Relaxed structures from a DFT study of an O vacancy near the interface of amorphous HfO2 on amorphous In2O3

They can include metastable forms and reference structures, such as a clean host or a free molecule. Learned potentials proposed many of the starting structures, and made any amorphous part.

A periodic cell (Hf40In52O157), relaxed in HSE06:
249
Lattice="11 0 0 0 11 0 0 0 26.2338" pbc="T T T"
O 10.905 9.508 0.03
O 5.809 9.5 0.235
Hf 5.413 5.589 0.275
O 9.488 7.21 0.33
Hf 7.663 8.118 0.275
O 10.986 4.54 0.389
O 3.726 6.573 0.421
O 1.063 0.893 0.523
In 9.828 0.226 0.714
O 7.749 0.802 0.72
O 2.683 3.762 0.932
In 1.655 5.771 0.88
O 2.78 9.812 1.079
In 5.737 0.394 1.4
In 0.755 2.904 1.38
In 4.218 8.363 1.45
O 6.338 7.171 1.539
O 3.787 1.357 1.594
O 8.611 9.335 1.696
O 9.878 1.999 1.903
In 7.949 2.973 2.037
O 5.498 4.696 2.031
In 10.677 8.416 2.001
O 1.528 7.45 2.152
In 2.119 0.219 2.484
O 6.136 2.099 2.574
In 4.211 3.139 2.709
O 8.262 4.904 2.78
O 1.001 4.913 2.855
O 0.166 10.283 3.041
O 1.348 2.047 3.243
O 5.608 10.269 3.207
In 6.507 5.971 3.407
O 4.2 7.623 3.408
In 7.462 9.336 3.408
In 10.093 5.383 3.602
O 10.093 7.491 3.797
In 2.33 6.578 3.875
In 10.245 1.566 3.962
O 8.227 2.234 4.118
O 3.487 4.582 4.147
O 7.219 7.619 4.397
O 2.636 10.655 4.5
In 6.327 1.088 4.577
O 4.369 2.081 4.634
In 1.598 3.687 4.63
O 10.474 3.542 4.754
In 4.18 9.136 4.895
O 7.889 10.634 4.928
In 0.745 9.693 5.053
O 2.199 8.163 5.339
O 6.391 5.063 5.378
O 9.192 5.535 5.63
O 1.318 5.656 5.573
O 10.671 0.556 5.695
In 8.252 3.652 5.673
In 8.951 7.568 5.658
In 4.766 3.791 5.828
In 3.191 0.942 6.151
O 5.044 10.735 6.17
O 6.654 2.442 6.279
O 1.81 2.6 6.393
O 10.315 8.983 6.471
O 4.586 7.966 6.659
In 8.953 10.622 6.689
In 10.776 4.993 6.931
In 2.622 6.816 7.028
In 5.99 6.39 7.147
O 7.539 7.921 7.146
O 4.155 5.263 7.241
In 0.326 1.653 7.537
O 4.183 2.406 7.474
O 9.643 3.201 7.457
O 1.857 10.972 7.641
In 5.971 1.431 7.938
In 5.672 9.396 7.891
O 1.526 5.073 8.148
O 7.37 10.806 8.112
O 9.995 6.451 8.239
O 10.097 0.185 8.408
In 2.95 3.686 8.552
O 7.271 5.179 8.61
O 1.627 7.767 8.569
In 0.379 9.401 8.569
O 4.679 0.006 9.052
In 8.227 7.239 9.054
O 5.952 7.714 9.115
O 1.492 2.234 9.374
In 8.742 3.603 9.381
In 2.65 0.421 9.637
In 0.586 6.179 9.622
O 6.588 2.401 9.677
O 9.57 8.896 9.675
In 8.602 10.849 9.994
O 10.436 4.491 10.148
O 4.046 4.252 10.17
In 6.038 4.49 10.175
O 1.351 10.033 10.467
O 9.34 1.866 10.644
In 5.557 0.857 10.914
O 6.639 10.03 10.91
In 0.373 2.921 11.101
O 7.931 7.345 11.168
In 5.665 8.025 11.164
O 7.821 4.28 11.34
O 3.581 7.438 11.262
O 3.583 1.169 11.393
O 0.488 7.153 11.434
O 1.723 4.64 11.677
O 5.738 5.922 11.722
In 9.709 8.286 11.764
In 2.012 8.612 11.815
In 3.666 5.423 11.94
O 9.034 10.291 12.053
In 8.285 2.594 12.432
O 6.746 1.198 12.535
O 0.945 1.594 12.745
In 7.669 5.911 12.699
O 10.238 3.678 12.928
In 0.214 5.507 12.888
In 3.02 2.28 13.077
O 4.472 3.703 13.121
In 10.529 0.028 13.236
O 5.811 8.667 13.217
In 7.18 10.244 13.171
O 0.176 9.06 13.286
O 9.517 6.801 13.371
O 3.081 9.056 13.548
O 9.266 1.541 14.015
O 7.205 3.461 14.198
O 3.979 6.074 14.176
O 1.639 3.853 14.294
O 3.622 1.01 14.63
Hf 0.116 2.641 14.599
O 6.751 5.997 14.555
O 0.774 6.388 14.715
Hf 4.498 8.08 14.701
O 8.678 9.196 14.695
Hf 5.419 4.313 14.778
In 2.229 10.409 14.813
O 0.492 0.514 15.126
Hf 10.425 7.998 15.05
O 6.879 0.32 15.152
Hf 2.429 5.478 15.499
Hf 7.938 2.179 15.599
O 9.684 3.607 15.673
O 1.17 8.79 15.713
O 3.615 3.848 15.943
O 6.117 8.362 15.882
O 3.834 9.735 16.073
Hf 4.927 0.589 16.173
O 5.91 2.568 16.275
O 9.248 6.508 16.283
O 3.313 7.16 16.335
Hf 7.151 6.806 16.41
Hf 8.069 10.044 16.446
O 9.122 0.794 16.584
O 0.882 2.406 16.622
O 5.729 5.332 16.685
O 10.053 9.388 16.897
Hf 0.079 0.69 17.334
Hf 9.401 4.713 17.283
O 1.75 5.035 17.381
Hf 2.237 8.489 17.359
O 8.049 3.208 17.473
O 6.238 10.657 17.476
Hf 2.576 3.096 17.598
O 3.696 1.135 17.65
O 7.844 8.336 17.744
O 1.54 10.392 17.851
Hf 6.252 3.952 17.963
O 0.639 7.465 18.226
O 7.641 5.589 18.264
O 4.405 3.435 18.512
O 10.618 4.408 18.791
Hf 9.859 8.576 18.755
O 8.479 10.319 18.821
O 1.527 1.625 18.948
O 10.104 1.45 19.025
Hf 6.578 9.592 19.088
O 3.151 9.003 19.173
Hf 2.935 0.108 19.335
Hf 1.218 5.771 19.377
O 5.845 7.76 19.396
O 2.153 3.844 19.643
O 3.124 6.254 19.639
O 4.976 10.59 19.943
O 9 7.202 19.962
Hf 0.242 2.837 20.062
O 6.154 4.364 20.096
Hf 7.121 6.308 20.238
O 10.523 9.778 20.236
Hf 8.993 0.474 20.417
Hf 4.125 3.57 20.461
Hf 4.004 7.691 20.51
O 7.257 1.673 20.58
O 3.742 1.632 20.785
O 0.535 7.272 20.819
O 7.224 10.104 21.057
O 0.288 4.788 21.206
O 8.497 5.027 21.203
O 1.965 10.683 21.225
O 9.613 2.37 21.331
Hf 5.707 0.632 21.534
O 5.423 6.612 21.515
Hf 7.568 3.366 21.78
Hf 9.865 6.463 21.818
Hf 0.854 9.042 21.761
O 1.129 2.287 21.879
O 3.361 4.559 22.006
O 7.815 7.395 22.142
O 2.828 8.111 22.097
O 5.498 2.701 22.19
O 9.376 10.978 22.369
O 10.044 8.401 22.69
O 4.297 10.897 22.736
Hf 2.543 1.002 22.771
Hf 1.416 4.196 22.842
Hf 8.056 9.458 22.902
O 6.588 4.771 23.103
Hf 10.269 1.644 23.281
O 1.372 6.046 23.331
Hf 6.293 6.811 23.374
O 6.839 0.223 23.506
O 8.295 2.691 23.495
Hf 4.699 4.141 23.509
O 6.082 8.803 23.582
O 0.897 0.485 23.79
O 2.93 2.92 23.85
O 9.655 6.147 23.906
O 1.135 8.934 23.882
O 10.902 3.47 23.972
O 4.396 6.144 24.036
Hf 2.665 7.378 24.094
Hf 5.057 10.334 24.582
O 3.194 0.522 24.834
Hf 10.446 7.894 24.826
O 8.528 8.935 24.81
O 3.505 9.021 24.937
O 9.432 0.997 25.012
Hf 7.513 1.688 25.122
In 9.517 4.552 25.226
O 6.832 6.55 25.351
O 4.995 3.867 25.473
Hf 1.768 10.229 25.547
O 5.536 1.154 25.556
O 1.238 7.162 25.591
In 3.553 2.286 25.918
O 7.961 3.476 26.109

A periodic cell (Hf80In104O315, charge +2), relaxed in HSE06:
499
Lattice="11 11 0 -11 11 0 0 0 26.2338" pbc="T T T"
O -0.129 20.488 0.017
O -0.085 9.515 0.073
Hf 5.407 5.547 0.29
Hf -3.3 8.121 0.279
Hf 7.689 8.1 0.254
O -5.229 9.438 0.305
O 5.805 9.502 0.29
O -1.508 18.169 0.32
O -0.035 4.525 0.443
Hf -5.398 5.525 0.361
O -1.471 7.227 0.365
O 0.008 15.547 0.409
O 3.724 6.513 0.527
O -9.951 11.855 0.537
O 3.896 17.465 0.5
O 1.064 11.881 0.581
In 1.809 16.677 0.585
In 9.803 11.191 0.677
In -1.157 11.254 0.666
O -3.254 11.814 0.74
O 7.738 11.854 0.752
O 2.685 3.716 0.949
In 1.642 5.763 0.883
O 2.72 14.699 1.007
O -8.264 9.759 1.068
O 2.774 9.77 1.13
In 0.76 2.849 1.346
In -6.851 8.31 1.382
In 4.249 8.345 1.428
In -5.266 11.351 1.406
In 5.73 11.377 1.418
In 0.768 13.926 1.448
O -4.46 7.095 1.623
O 6.37 7.158 1.586
O -7.219 12.309 1.609
O 3.797 12.328 1.62
O 8.622 9.327 1.689
O -2.376 9.354 1.734
O -1.098 1.942 1.918
O -1.097 12.982 1.916
In -0.256 19.306 1.898
In -0.34 8.423 2.014
In -3.054 13.882 2.029
O 1.57 18.264 2.043
In 7.961 13.884 2.054
O 5.587 15.625 2.129
O -5.482 15.654 2.056
O 1.473 7.421 2.19
In -8.898 11.179 2.455
In 2.125 11.2 2.491
O 6.142 13.043 2.649
O -4.881 13.055 2.6
In -6.794 14.1 2.702
In 4.215 14.107 2.724
O -2.69 4.765 2.941
O 1.045 4.902 2.892
O -2.718 15.78 2.883
O 1.008 15.788 2.904
O 0.225 21.159 3.034
O 0.18 10.26 3.131
O 1.365 2.017 3.248
O 5.626 10.24 3.259
O -5.355 10.265 3.267
O 1.36 12.99 3.303
O -6.802 7.625 3.363
O 4.176 7.63 3.41
In -3.54 9.251 3.41
In 7.469 9.272 3.37
In -4.444 16.921 3.393
In -4.405 5.919 3.453
In -0.849 5.365 3.633
In -0.862 16.325 3.604
O -0.881 18.435 3.746
O -0.963 7.466 3.805
In 2.346 17.479 3.795
In 2.341 6.558 3.876
In -0.727 12.466 3.947
In -0.704 1.529 3.957
O -2.761 13.082 4.106
O 8.268 13.107 4.143
O 3.504 4.548 4.164
O 3.491 15.548 4.177
O 7.243 7.572 4.398
O -3.808 7.586 4.481
O -8.351 10.609 4.503
O 2.663 10.624 4.531
In 1.611 3.664 4.639
In -4.66 12.017 4.573
In 6.345 12.021 4.592
O -6.629 13.05 4.646
O 4.369 13.059 4.664
In 1.577 14.643 4.668
O -0.511 3.5 4.758
O -0.564 14.447 4.77
In -6.805 9.097 4.864
In 4.206 9.121 4.892
O -3.109 10.513 4.972
O 7.883 10.515 4.95
In 0.772 20.605 5.012
In 0.79 9.67 5.104
O 2.224 19.077 5.283
O -4.571 5.029 5.423
O 2.223 8.127 5.37
O -4.58 16.033 5.375
In -2.702 3.609 5.611
O 1.316 5.628 5.59
In -2.69 14.583 5.591
O 1.291 16.613 5.578
In -2.02 18.518 5.618
O -0.298 0.49 5.674
O -1.766 5.5 5.68
In -2.035 7.529 5.678
O -0.317 11.515 5.725
O -1.772 16.49 5.651
In -6.202 14.765 5.812
In 4.793 14.769 5.828
In -7.8 11.911 6.131
O -5.943 10.719 6.172
O 5.073 10.732 6.18
In 3.206 11.928 6.155
O -4.315 13.413 6.248
O 6.685 13.412 6.259
O 1.814 2.56 6.392
O 1.816 13.571 6.432
O -0.656 19.921 6.433
O -0.656 8.935 6.487
O -6.385 7.957 6.635
O 4.637 7.96 6.644
In -2.022 10.575 6.698
In 8.989 10.565 6.666
In -0.214 4.965 7.005
In 2.64 6.774 7.037
In -0.232 15.969 6.999
In 2.616 17.763 6.991
In 6.031 6.368 7.128
O 7.597 7.866 7.143
O 4.192 5.252 7.22
In -4.994 6.379 7.16
O -3.416 7.878 7.186
O 4.175 16.251 7.224
O -1.352 3.142 7.43
O -1.358 14.145 7.444
In 0.344 1.595 7.525
O -6.799 13.39 7.452
O 4.207 13.391 7.473
O -9.114 10.937 7.622
O 1.879 10.931 7.617
In 0.331 12.607 7.551
In -5.31 9.372 7.887
In 5.713 9.367 7.893
In -5.018 12.401 7.896
In 5.988 12.391 7.899
O 1.575 5.037 8.146
O -3.619 10.786 8.084
O 7.397 10.778 8.068
O 1.562 16.038 8.141
O -0.928 6.451 8.3
O -0.935 17.452 8.294
O -0.883 11.13 8.414
O 10.122 11.125 8.38
O 1.658 18.715 8.547
In 2.971 3.635 8.559
O -3.723 5.158 8.607
O 1.666 7.713 8.587
In 0.375 9.309 8.6
In 2.959 14.639 8.559
O -3.721 16.157 8.595
In 0.389 20.321 8.584
O -6.302 10.99 9.018
O 4.699 10.979 9.013
In -2.728 7.18 9.077
O -5.063 7.687 9.1
O 5.972 7.683 9.098
In -2.731 18.192 9.06
O 1.51 2.188 9.358
In -2.29 3.512 9.354
O 1.51 13.184 9.371
In -2.291 14.523 9.361
In -8.336 11.377 9.615
In 2.663 11.368 9.612
O -4.391 13.392 9.621
O 6.619 13.381 9.623
In 0.68 6.079 9.705
O -1.435 8.874 9.685
In 0.675 17.09 9.692
O -1.426 19.88 9.675
O -0.549 4.373 10.002
In -2.389 10.814 10.002
In 8.616 10.807 9.993
O -0.55 15.384 10.011
O 4.057 4.23 10.167
O 4.055 15.216 10.169
In -4.955 15.492 10.172
In 6.043 15.476 10.178
O -9.618 9.987 10.433
O 1.377 9.988 10.439
O -1.678 1.809 10.62
O -1.682 12.822 10.628
O -4.327 10.016 10.841
O 6.678 10.009 10.823
In -5.415 11.824 10.881
In 5.589 11.809 10.88
In 0.364 2.899 11.091
In 0.365 13.908 11.096
O -3.068 7.312 11.164
In -5.326 8.003 11.155
In 5.687 8.008 11.155
O -3.06 18.311 11.157
O -3.169 4.255 11.31
O -7.422 7.43 11.258
O 3.586 7.438 11.258
O 3.618 12.13 11.341
O -7.386 12.153 11.342
O -3.172 15.263 11.312
O 0.467 7.163 11.44
O 0.467 18.165 11.428
O 1.676 4.743 11.542
O 1.674 15.744 11.543
O -5.259 5.901 11.714
O 5.743 5.91 11.714
In -1.303 8.275 11.794
In 2.006 8.598 11.845
In -1.302 19.274 11.791
In 2.004 19.598 11.846
In 3.664 5.425 11.947
In 3.66 16.416 11.947
O -1.953 10.286 12.052
O 9.036 10.279 12.06
In -2.715 13.587 12.429
In 8.284 13.579 12.426
O -4.246 12.177 12.501
O 6.753 12.168 12.502
O 0.97 1.599 12.722
In -3.328 5.878 12.71
O 0.973 12.605 12.727
In -3.325 16.885 12.713
O -0.759 3.679 12.87
In 0.229 5.507 12.934
O -0.758 14.687 12.876
In 0.229 16.517 12.929
In -7.949 13.236 13.048
In 3.06 13.21 13.044
O -6.558 14.712 13.108
O 4.436 14.698 13.106
O -5.176 8.68 13.174
O 5.821 8.688 13.179
In -3.8 10.244 13.197
In 7.202 10.243 13.222
O 0.197 9.061 13.284
In -0.49 11.011 13.295
In 10.512 11.007 13.289
O 0.195 20.057 13.278
O -1.492 6.789 13.375
O -1.49 17.795 13.378
O -7.895 9.084 13.535
O 3.097 9.079 13.545
O -1.715 12.566 14.005
O 9.28 12.559 14.003
O 1.602 3.927 14.233
O 3.976 6.089 14.163
O -3.801 14.455 14.17
O 7.192 14.453 14.165
O 1.605 14.938 14.234
O 3.987 17.083 14.154
Hf 0.124 2.655 14.593
O -4.255 5.99 14.555
O -7.355 12.021 14.613
O 3.648 11.998 14.611
Hf 0.133 13.665 14.59
O -4.258 16.993 14.554
O 0.778 6.427 14.729
Hf -6.487 8.101 14.695
Hf 4.504 8.094 14.702
O -2.287 9.268 14.654
O 8.725 9.256 14.695
O 0.784 17.44 14.722
In -8.749 10.43 14.821
In 2.239 10.418 14.834
Hf -5.587 15.317 14.786
Hf 5.405 15.315 14.782
O 0.513 0.544 15.113
Hf -0.569 8.022 15.082
O -4.102 11.346 15.143
O 0.515 11.548 15.118
Hf -0.561 19.025 15.102
O 6.896 11.337 15.151
Hf 2.432 5.504 15.513
Hf 2.435 16.503 15.501
O -1.318 3.627 15.647
Hf -3.05 13.199 15.604
Hf 7.938 13.196 15.602
O 1.183 8.815 15.724
O -1.311 14.627 15.654
O 1.185 19.843 15.709
O -4.835 8.393 15.828
O 6.141 8.385 15.836
O 3.595 3.857 15.924
O 3.609 14.864 15.928
O 3.846 9.747 16.083
O -7.128 9.758 16.053
Hf -6.06 11.613 16.184
Hf 4.932 11.604 16.194
O -1.765 6.517 16.267
O 3.319 7.187 16.329
O -5.086 13.597 16.261
O 5.906 13.587 16.264
O -1.764 17.525 16.268
O 3.328 18.195 16.303
Hf -3.85 6.816 16.417
Hf -2.92 10.058 16.448
Hf -3.847 17.826 16.424
Hf 8.087 10.064 16.482
O 0.889 2.433 16.601
O -1.852 11.808 16.582
O 9.138 11.82 16.578
O 0.907 13.451 16.595
O -5.282 5.341 16.682
O -5.278 16.344 16.681
O -0.969 9.327 16.859
O -0.947 20.389 16.928
Hf -1.6 4.725 17.278
Hf -1.6 15.734 17.282
Hf 0.087 0.723 17.363
O 1.754 5.056 17.383
Hf 2.25 8.52 17.381
Hf 0.103 11.774 17.372
O 1.755 16.058 17.363
Hf 2.249 19.508 17.364
O -2.958 3.227 17.461
O -4.742 10.691 17.47
O 6.248 10.685 17.478
O -2.949 14.226 17.465
Hf 2.571 3.118 17.614
O -7.305 12.156 17.643
O 3.674 12.157 17.632
Hf 2.589 14.128 17.629
O -3.166 8.353 17.748
O 7.823 8.358 17.746
O -9.455 10.409 17.857
O 1.513 10.417 17.867
Hf -4.743 14.979 17.978
Hf 6.242 14.972 17.979
O 0.647 18.471 18.125
O -3.353 5.602 18.244
O 0.655 7.49 18.227
O -3.359 16.607 18.26
O -6.597 14.459 18.514
O 4.411 14.43 18.559
O -0.384 4.431 18.788
Hf -1.135 8.594 18.755
O -2.498 10.343 18.809
O 8.473 10.344 18.837
O -0.381 15.432 18.778
Hf -1.094 19.592 18.824
O 1.514 1.648 18.935
O 1.518 12.675 18.939
O -0.918 1.495 19.02
Hf -4.414 9.633 19.098
Hf 6.575 9.63 19.113
O -0.883 12.504 19.052
O -7.824 9.035 19.162
O 3.158 9.037 19.193
Hf -8.058 11.128 19.346
Hf 1.211 5.796 19.389
O -5.149 7.802 19.357
O 5.835 7.801 19.432
Hf 2.923 11.146 19.36
Hf 1.213 16.808 19.351
O 3.122 6.271 19.64
O 2.146 14.884 19.628
O 3.134 17.292 19.565
O 2.148 3.866 19.651
O -1.943 7.169 19.927
O -6.012 10.632 19.942
O 4.968 10.679 19.918
O -2.031 18.239 19.958
Hf 0.226 2.86 20.074
Hf 0.263 13.908 20.12
O -4.85 15.39 20.1
O 6.145 15.436 20.085
Hf -3.863 6.354 20.208
O -0.491 9.789 20.248
O -0.485 20.877 20.25
Hf -3.873 17.347 20.263
Hf -2.003 11.514 20.422
Hf 8.958 11.535 20.44
Hf -6.981 7.69 20.488
Hf 4.005 7.698 20.524
Hf -6.88 14.594 20.47
Hf 4.107 14.637 20.523
O -3.744 12.704 20.58
O 7.229 12.753 20.644
O 0.446 18.39 20.622
O 0.555 7.3 20.829
O -7.268 12.653 20.788
O 3.687 12.671 20.789
O -3.759 10.147 21.06
O 7.184 10.178 21.072
O 0.27 4.811 21.215
O -9.03 10.691 21.227
O 1.924 10.736 21.216
O 0.301 15.866 21.174
O -2.508 16.066 21.228
O -1.364 2.382 21.347
O -2.564 5.085 21.288
O -1.398 13.425 21.345
O -5.517 6.665 21.483
Hf -5.288 11.664 21.549
Hf 5.637 11.729 21.525
O 5.402 6.619 21.553
Hf 0.832 20.05 21.73
Hf -1.132 6.5 21.825
Hf 0.854 9.079 21.763
Hf -3.435 14.399 21.784
O 1.14 2.317 21.888
Hf 7.434 14.459 21.861
Hf -1.092 17.478 21.852
O 3.346 4.574 22.025
O 1.106 13.425 21.982
O 3.217 15.691 21.97
O 2.761 19.051 22.022
O -3.144 7.497 22.09
O 2.832 8.149 22.109
O -3.236 18.459 22.105
O -5.517 13.727 22.189
O 5.386 13.82 22.159
O -1.604 11.032 22.373
O 9.326 11.029 22.392
O -1.018 19.459 22.646
O -0.923 8.423 22.713
O -6.703 10.897 22.742
O 4.279 10.929 22.755
Hf -8.476 12.004 22.778
Hf 2.515 12.061 22.805
Hf 1.405 4.215 22.85
Hf -2.918 9.505 22.915
Hf 8.026 9.491 22.9
Hf 1.345 15.409 22.999
O -4.427 15.777 23.129
O 0.711 17.433 23.137
O -4.547 4.787 23.186
Hf -0.748 1.675 23.284
O 1.346 6.075 23.339
Hf -0.73 12.723 23.286
Hf -4.617 6.817 23.373
Hf 6.335 6.811 23.39
O -2.728 2.768 23.53
O -4.169 11.257 23.507
O -2.747 13.696 23.502
Hf -6.314 15.154 23.525
O -4.84 8.833 23.631
O 6.074 8.811 23.626
O 6.811 11.272 23.554
Hf 4.43 15.383 23.629
O -10.129 11.526 23.801
O 0.876 11.539 23.832
O 3.004 13.82 23.81
O 1.11 19.99 23.828
O -1.373 6.175 23.931
O 1.154 8.967 23.908
O -8.071 13.916 23.872
O 4.502 17.439 23.935
O -0.098 3.498 24
O -0.199 14.578 23.996
O -1.665 17.195 23.953
Hf 2.566 18.285 23.998
O 4.395 6.147 24.086
Hf 2.679 7.394 24.07
O 2.501 16.198 24.493
Hf -5.979 10.27 24.569
Hf 5.049 10.354 24.581
Hf -0.557 18.832 24.713
Hf -0.527 7.905 24.831
O 8.525 8.941 24.81
O -2.415 8.971 24.832
O -7.835 11.471 24.841
O -7.532 8.933 24.898
O 3.19 11.495 24.887
O 3.526 8.994 24.992
O -1.591 12.035 25.013
O 9.394 12.051 25.029
Hf -3.515 12.689 25.107
Hf 7.479 12.734 25.122
In -1.494 4.564 25.24
In -1.545 15.632 25.308
O -4.085 6.563 25.376
O -4.21 17.552 25.397
Hf -9.26 10.15 25.501
O -6.004 14.83 25.49
O 5.001 14.917 25.523
O 1.268 7.17 25.606
Hf 1.786 10.214 25.575
O -5.484 12.086 25.58
O 5.522 12.166 25.606
O 1.228 18.284 25.595
In -7.447 13.234 25.91
In 3.581 13.294 25.904
O -3.077 3.539 26.171
O -3.071 14.48 26.151
